Relaxed structures from a DFT study of B on N's site in GaAl7N8 (Cm)

They can include metastable forms and reference structures, such as a clean host or a free molecule. Learned potentials proposed many of the starting structures, and made any amorphous part.

A periodic cell (Al28BGa4N31, charge +3, net moment 1 μB), relaxed in DD-RSH-CAM:
64
Lattice="-5.0094 -6.2314 -5.3961 5.0094 -6.2314 5.3961 -5.0098 -6.2314 5.3975" pbc="T T T"
Al -5.025 -7.832 -2.706
N -4.389 -9.367 -1.864
Al -7.509 -9.371 -1.826
Al -2.518 -9.376 -1.848
N -4.411 -6.272 -1.813
Al -2.497 -6.281 -1.806
Al -2.354 -3.148 -1.805
Ga -0.081 -0.133 -0.071
Al -5.024 -12.459 0.015
N -6.958 -12.431 0.03
N -6.912 -9.35 -0.047
Ga -4.964 -9.366 -0.031
N -1.954 -9.373 -0.014
Al -5.008 -6.265 -0.002
N -1.944 -6.282 0.009
Ga -0.036 -6.196 -0.039
Al -0.002 -3.151 0.01
N -1.915 -3.143 0.002
N -4.411 -10.956 0.933
Al -2.531 -10.935 0.896
N -4.411 -7.777 0.917
Al -2.537 -7.811 0.912
Al -2.505 -4.7 0.902
N 0.61 -4.694 0.924
N 0.607 -1.603 0.916
Al -7.335 -10.841 0.963
N 0.64 -8.081 1.055
B 0.974 -9.342 1.82
N -6.908 -14.05 2.69
Al -5.021 -14.048 2.675
N -1.909 -14.048 2.682
Al -4.96 -10.949 2.722
N -1.949 -10.936 2.705
Al -4.985 -7.811 2.697
N -1.963 -7.793 2.722
N -1.912 -4.693 2.688
Al -0.019 -4.674 2.701
N -6.846 -10.965 2.751
Al -0.122 -11.045 2.768
Al -0.14 -7.673 2.781
N 0.654 -9.364 3.292
N -4.418 -15.618 3.569
N -4.385 -12.534 3.582
Al -2.508 -12.527 3.601
N -4.435 -9.373 3.61
Al -2.551 -9.363 3.6
N -4.404 -6.232 3.564
Al -2.527 -6.205 3.618
N 0.574 -6.223 3.612
Al 2.484 -6.244 3.572
Al -5.136 -15.596 5.246
N -1.909 -12.487 5.391
N -1.956 -9.359 5.377
N 3.027 -6.254 5.387
Ga -0.046 -9.366 5.463
Al -2.368 -14.048 6.294
N 0.608 -10.954 6.272
Al -2.505 -10.936 6.293
Al -2.51 -7.784 6.302
N 0.596 -7.78 6.281
Al 2.491 -7.823 6.297
N -1.87 -14.029 8.104
N -1.905 -10.934 8.079
Al -0.018 -10.94 8.066

A periodic cell (Al28BGa4N31, charge +2), relaxed in DD-RSH-CAM:
64
Lattice="-5.0094 -6.2314 -5.3961 5.0094 -6.2314 5.3961 -5.0098 -6.2314 5.3975" pbc="T T T"
Al -5.02 -7.835 -2.725
N -4.383 -9.372 -1.877
Al -7.506 -9.373 -1.836
Al -2.514 -9.381 -1.848
N -4.409 -6.27 -1.826
Al -2.49 -6.291 -1.805
Al -2.355 -3.171 -1.824
Al -0.12 -9.45 -0.123
N -6.882 -9.342 -0.083
Al -5.044 -12.451 0.02
Ga -0.067 -12.455 0.003
Ga -4.957 -9.37 -0.037
N -1.963 -9.376 -0.015
Al -5.01 -6.264 -0.014
N -1.944 -6.291 0.013
Ga -0.03 -6.226 -0.032
N -1.922 -3.149 -0.008
Al -0.007 -3.138 0.001
N -6.978 -12.396 0.051
N -4.404 -10.956 0.934
Al -2.527 -10.951 0.887
N -4.413 -7.776 0.916
Al -2.54 -7.818 0.914
Al -2.507 -4.705 0.893
N 0.606 -4.697 0.913
N 0.594 -1.596 0.899
Al -7.404 -10.762 1.015
N 0.621 -8.084 1.055
B 1.084 -9.315 1.855
N -6.909 -14.059 2.687
Al -5.021 -14.063 2.678
N -1.908 -14.051 2.666
Al -0.111 -11.065 2.675
Al -4.947 -10.963 2.725
N -1.953 -10.938 2.704
Al -4.984 -7.803 2.709
N -1.98 -7.79 2.729
N -1.915 -4.697 2.679
Al -0.021 -4.681 2.692
N -6.808 -10.996 2.779
Al -0.156 -7.687 2.774
N 0.629 -9.362 3.313
N -4.418 -15.628 3.576
N -4.372 -12.552 3.585
Al -2.498 -12.531 3.597
N -4.433 -9.377 3.605
Al -2.552 -9.368 3.6
Al 2.48 -6.257 3.573
N -4.415 -6.234 3.571
Al -2.543 -6.197 3.635
N 0.558 -6.231 3.607
N -1.912 -12.493 5.391
N -1.963 -9.355 5.379
Ga -0.043 -9.369 5.42
N 2.997 -6.273 5.371
Al -2.373 -14.072 6.286
N 0.604 -10.953 6.265
Al -2.508 -10.936 6.289
Al -2.526 -7.769 6.297
N 0.58 -7.786 6.277
Al 2.483 -7.824 6.278
N -1.869 -14.033 8.1
N -1.909 -10.941 8.075
Al -0.016 -10.95 8.064

A periodic cell (Al28BGa4N31, charge +1, net moment 3 μB), relaxed in DD-RSH-CAM:
64
Lattice="-5.0094 -6.2314 -5.3961 5.0094 -6.2314 5.3961 -5.0098 -6.2314 5.3975" pbc="T T T"
Al -5.01 -7.785 -2.697
N -4.384 -9.343 -1.859
Al -2.502 -9.341 -1.834
N -4.417 -6.245 -1.761
Al -2.508 -6.227 -1.798
Al -2.48 -3.116 -1.797
N -6.926 -9.329 -0.015
Ga -4.963 -9.326 -0.027
N -1.939 -9.322 -0.016
Al -5.008 -6.24 0.039
N -1.956 -6.224 0.002
Ga -0.01 -6.197 -0.001
N -1.902 -3.116 0.006
Al 0.001 -3.138 0.004
Al -7.215 -10.912 0.901
N -4.401 -10.933 0.916
Al -2.485 -10.898 0.903
B 0.633 -10.898 0.905
N -4.394 -7.763 0.927
Al -2.513 -7.769 0.916
N 0.612 -7.795 0.914
Al -2.509 -4.667 0.908
N 0.618 -4.64 0.924
N 0.616 -1.611 0.92
N -6.91 -14.003 2.695
Al -5.011 -13.99 2.674
N -1.895 -14.019 2.701
N -6.862 -10.908 2.725
Al -4.956 -10.904 2.721
N -1.933 -10.898 2.725
Al -5.012 -7.805 2.684
N -1.895 -7.794 2.699
Al 0.001 -7.796 2.697
N -1.902 -4.667 2.702
Al -0.001 -4.669 2.695
Al -0.077 -10.905 2.915
N -4.378 -6.247 3.529
N -4.416 -15.55 3.56
Al -2.506 -15.576 3.587
N -4.384 -12.467 3.567
Al -2.5 -12.481 3.61
N -4.417 -9.338 3.606
Al -2.523 -9.324 3.608
N 0.628 -9.336 3.588
Al -2.476 -6.23 3.589
N 0.596 -6.232 3.572
Al 2.486 -6.23 3.564
Al -5.088 -15.398 5.283
Ga -5.081 -6.382 5.3
N -1.903 -12.464 5.406
N -1.954 -9.344 5.401
Ga -0.006 -9.335 5.429
N -1.85 -6.255 5.38
Al 0.059 -6.246 5.372
N 3.02 -6.244 5.38
Al -2.499 -14.021 6.301
Al -2.5 -10.906 6.301
N 0.608 -10.933 6.324
Al -2.497 -7.783 6.298
N 0.622 -7.751 6.316
Al 2.501 -7.805 6.311
N -1.901 -14.023 8.094
N -1.895 -10.906 8.096
Al 0.001 -10.904 8.099

A periodic cell (Al28BGa4N31, net moment 2 μB), relaxed in DD-RSH-CAM:
64
Lattice="-5.0094 -6.2314 -5.3961 5.0094 -6.2314 5.3961 -5.0098 -6.2314 5.3975" pbc="T T T"
Al -5.004 -7.768 -2.713
N -4.389 -9.339 -1.867
Al -2.504 -9.341 -1.829
Al -2.504 -6.224 -1.79
Al -2.476 -3.114 -1.784
N -4.408 -6.244 -1.748
N -6.928 -9.339 -0.007
Ga -4.972 -9.344 -0.026
N -1.94 -9.321 -0.021
Al -5.006 -6.241 0.036
N -1.952 -6.228 0.01
Ga -0.003 -6.21 -0.002
N -1.898 -3.12 0.015
B 0.595 -10.954 0.903
N -4.374 -10.931 0.921
Al -2.453 -10.913 0.897
N -4.393 -7.773 0.913
Al -2.51 -7.779 0.915
N 0.607 -7.808 0.905
Al -2.508 -4.669 0.91
N 0.617 -4.639 0.918
N 0.605 -1.595 0.901
Al -7.333 -10.897 0.961
N -6.913 -14.002 2.698
Al -5.01 -13.991 2.683
N -1.892 -14.02 2.702
Al -4.948 -10.905 2.718
N -1.895 -10.896 2.726
Al -5.01 -7.813 2.672
N -1.892 -7.794 2.702
Al 0.003 -7.8 2.695
N -1.905 -4.665 2.703
Al -0.007 -4.665 2.688
N -6.831 -10.905 2.761
Al 0.013 -10.877 2.863
N -4.38 -6.27 3.478
N -4.415 -15.552 3.553
Al -2.507 -15.576 3.595
N -4.367 -12.466 3.569
Al -2.477 -12.47 3.605
N -4.404 -9.341 3.602
Al -2.508 -9.332 3.604
N 0.637 -9.307 3.629
Al -2.488 -6.228 3.598
N 0.579 -6.226 3.565
Al 2.471 -6.239 3.562
Al -5.072 -15.474 5.3
N -1.903 -12.464 5.411
Al -5.003 -9.352 5.399
N -1.959 -9.336 5.407
Ga -0.011 -9.326 5.439
N 2.977 -6.271 5.357
N -1.862 -6.231 5.396
Al 0.05 -6.231 5.383
Al -2.505 -14.03 6.296
Al -2.501 -10.902 6.301
N 0.609 -10.931 6.321
Al -2.514 -7.763 6.296
Al 2.498 -7.804 6.306
N 0.613 -7.745 6.328
N -1.904 -14.029 8.087
N -1.899 -10.908 8.096
Al 0.005 -10.913 8.098
Ga -0.084 -12.523 10.668

A periodic cell (Al28BGa4N31, charge -2), relaxed in DD-RSH-CAM:
64
Lattice="-5.0094 -6.2314 -5.3961 5.0094 -6.2314 5.3961 -5.0098 -6.2314 5.3975" pbc="T T T"
Al -4.997 -7.765 -2.712
N -4.386 -9.348 -1.872
Al -2.502 -9.326 -1.824
Al -2.519 -6.205 -1.813
Al -2.488 -3.133 -1.806
N -4.415 -6.258 -1.72
Ga -4.954 -9.357 -0.013
N -6.889 -9.324 -0.022
N -1.962 -9.267 -0.048
Al -5.013 -6.243 0.04
N -1.963 -6.211 0.004
Ga -0.012 -6.21 -0.009
N -1.909 -3.129 0.009
Al -0.003 -3.131 -0.002
Al -7.505 -10.907 0.899
N -4.31 -10.933 0.912
Al -2.309 -10.896 0.899
B 0.531 -10.893 0.912
N -4.396 -7.765 0.932
Al -2.515 -7.774 0.903
N 0.616 -7.757 0.902
Al -2.518 -4.667 0.912
N 0.615 -4.642 0.913
N 0.618 -1.662 0.912
N -6.918 -13.993 2.688
Al -5.016 -13.993 2.682
N -1.891 -14.012 2.697
N -6.83 -10.903 2.727
Al -4.947 -10.903 2.683
Al -5.014 -7.807 2.689
N -1.89 -7.8 2.695
Al 0.012 -7.815 2.683
N -1.904 -4.666 2.699
Al -0.002 -4.67 2.687
N -1.958 -10.899 2.787
Al -0.027 -10.905 2.769
N -4.41 -15.526 3.536
N -4.373 -6.277 3.492
Al -2.509 -15.57 3.604
N -4.383 -12.466 3.563
Al -2.494 -12.468 3.615
N -4.414 -9.341 3.604
Al -2.519 -9.337 3.611
N 0.628 -9.324 3.63
Al -2.484 -6.234 3.604
N 0.592 -6.228 3.561
Al 2.485 -6.245 3.573
N 2.985 -6.293 5.35
Al -5.034 -15.525 5.364
N -1.908 -12.464 5.42
N -1.959 -9.341 5.414
Ga -0.01 -9.333 5.431
Ga -5.025 -6.259 5.378
N -1.826 -6.252 5.374
Al 0.067 -6.22 5.387
Al -2.506 -14.04 6.291
Al -2.501 -10.905 6.308
N 0.604 -10.935 6.338
Al -2.511 -7.758 6.29
Al 2.501 -7.8 6.299
N 0.617 -7.749 6.327
N -1.907 -14.033 8.085
N -1.896 -10.906 8.103
Al 0.015 -10.906 8.135

A periodic cell (Al28BGa4N31, charge -1, net moment 1 μB), relaxed in DD-RSH-CAM:
64
Lattice="-5.0094 -6.2314 -5.3961 5.0094 -6.2314 5.3961 -5.0098 -6.2314 5.3975" pbc="T T T"
Al -5.004 -7.759 -2.718
N -4.391 -9.335 -1.874
Al -2.509 -9.331 -1.831
N -4.424 -6.217 -1.769
Al -2.516 -6.205 -1.81
Al -2.479 -3.128 -1.8
Ga -4.965 -9.355 -0.022
N -6.907 -9.349 -0.007
N -1.98 -9.292 -0.034
Al -0.091 -9.276 -0.009
N -1.966 -6.219 0.003
Ga -0.013 -6.213 -0.006
N -1.902 -3.125 0.011
Al -7.4 -10.947 0.927
N -4.34 -10.936 0.915
Al -2.396 -10.906 0.897
B 0.611 -10.929 0.904
N -4.404 -7.762 0.909
Al -2.526 -7.77 0.907
N 0.607 -7.783 0.91
Al -2.514 -4.667 0.911
N 0.613 -4.642 0.915
N 0.61 -1.623 0.901
N -6.917 -13.996 2.692
Al -5.013 -14.002 2.705
N -1.895 -14.022 2.706
N -6.814 -10.907 2.747
Al -4.94 -10.908 2.701
Al -5.014 -7.809 2.671
N -1.891 -7.798 2.693
Al 0.009 -7.794 2.695
N -1.905 -4.665 2.702
Al -0.004 -4.662 2.688
N -1.94 -10.895 2.757
Al -0.032 -10.829 2.791
N -4.37 -6.278 3.473
N -4.426 -15.556 3.592
Al -2.514 -15.579 3.614
N -4.373 -12.47 3.571
Al -2.486 -12.47 3.613
N -4.41 -9.336 3.6
Al -2.521 -9.331 3.608
N 0.633 -9.298 3.636
Al -2.477 -6.235 3.602
N 0.596 -6.22 3.561
Al 2.486 -6.243 3.569
Ga -5.03 -6.265 5.306
N -1.907 -12.469 5.417
Al -0.002 -12.462 5.418
Al -5.008 -9.356 5.395
N -1.96 -9.344 5.41
Ga -0.01 -9.325 5.44
N -1.803 -6.271 5.371
N 2.997 -6.281 5.357
Al 0.079 -6.238 5.387
Al -2.507 -14.047 6.292
Al -2.504 -10.907 6.304
N 0.603 -10.929 6.332
Al -2.508 -7.763 6.288
N 0.625 -7.756 6.349
Al 2.508 -7.803 6.305
N -1.905 -14.033 8.084
N -1.898 -10.906 8.099
Al 0.009 -10.912 8.12
